Relaxed surfaces of In2AsSe (P4/mmm)

Miller indices refer to the conventional cell with roughly a = 4.1 Å, c = 5.8 Å. A slab's termination, or an adsorbate's site, needn't be the most stable one. Unless it was free, the lattice is the bulk crystal's, which may come from another functional.

A (001) slab (3 As, 6 In and 3 Se atoms), relaxed in r2SCAN with the first 4 atoms held:
12
Lattice="4.0755 0 0 0 4.0755 0 0 0 28.6278" pbc="T T F"
In 0 0 12.885
Se 2.038 2.038 12.885
As 0 0 15.743
In 2.038 2.038 15.743
Se 2.038 2.038 6.969
In 0 0 7.296
In 2.038 2.038 9.898
As 0 0 10.07
Se 2.038 2.038 18.529
In 0 0 18.655
As 0 0 21.406
In 2.038 2.038 21.379

A (110) slab (5 As, 10 In and 5 Se atoms), relaxed in r2SCAN:
20
Lattice="5.7151 0 0 0 5.7637 0 0 0 25.8674" pbc="T T F"
Se 0 0 7.103
In 0 2.882 7.219
As 2.858 2.882 7.181
In 2.858 0 7.368
In 0 0 9.981
In 2.858 2.882 10
As 2.858 0 10.147
Se 0 2.882 10.066
Se 0 0 12.934
In 2.858 0 12.934
In 0 2.882 12.934
As 2.858 2.882 12.934
As 2.858 0 15.72
Se 0 2.882 15.801
In 0 0 15.886
In 2.858 2.882 15.867
In 2.858 0 18.5
In 0 2.882 18.649
As 2.858 2.882 18.687
Se 0 0 18.765

A (101) slab (5 As, 10 In and 5 Se atoms), relaxed in r2SCAN with the first 8 atoms held:
20
Lattice="4.0755 0 0 0 7.0194 0 0 0 29.2721" pbc="T T F"
Se 2.038 1.104 12.147
As 0 4.613 12.147
In 2.038 3.43 13.806
In 0 6.94 13.806
As 0 2.247 15.466
Se 2.038 5.757 15.466
In 2.038 1.064 17.125
In 0 4.574 17.125
In 0 4.861 7.041
In 2.038 0.957 7.14
Se 2.038 3.466 8.756
As 0 0.004 9.006
In 0 2.338 10.462
In 2.038 5.792 10.49
As 0 6.905 18.392
Se 2.038 3.401 18.547
In 0 6.755 21.014
In 2.038 3.542 21.259
Se 0 2.158 22.1
As 2.038 5.843 22.366

A (100) slab (8 As, 16 In and 8 Se atoms), relaxed in r2SCAN:
32
Lattice="5.7151 0 0 0 8.1511 0 0 0 30.6421" pbc="T T F"
As 2.858 0 7.249
In 0 0 7.261
Se 0 2.033 9.221
Se 0 6.118 9.221
In 2.858 1.802 9.335
In 2.858 6.349 9.335
In 0 4.076 11.137
As 2.858 4.076 11.061
In 0 0 11.194
As 2.858 0 11.439
Se 0 2.078 13.27
In 2.858 2.118 13.312
In 2.858 6.033 13.312
Se 0 6.073 13.27
In 0 0 15.298
As 2.858 0 15.31
In 0 4.076 15.344
As 2.858 4.076 15.332
In 2.858 1.957 17.33
In 2.858 6.194 17.33
Se 0 1.997 17.372
Se 0 6.154 17.372
As 2.858 4.076 19.203
In 0 4.076 19.448
In 0 0 19.505
As 2.858 0 19.582
In 2.858 2.273 21.307
In 2.858 5.878 21.307
Se 0 2.042 21.422
Se 0 6.109 21.422
In 0 4.076 23.381
As 2.858 4.076 23.393
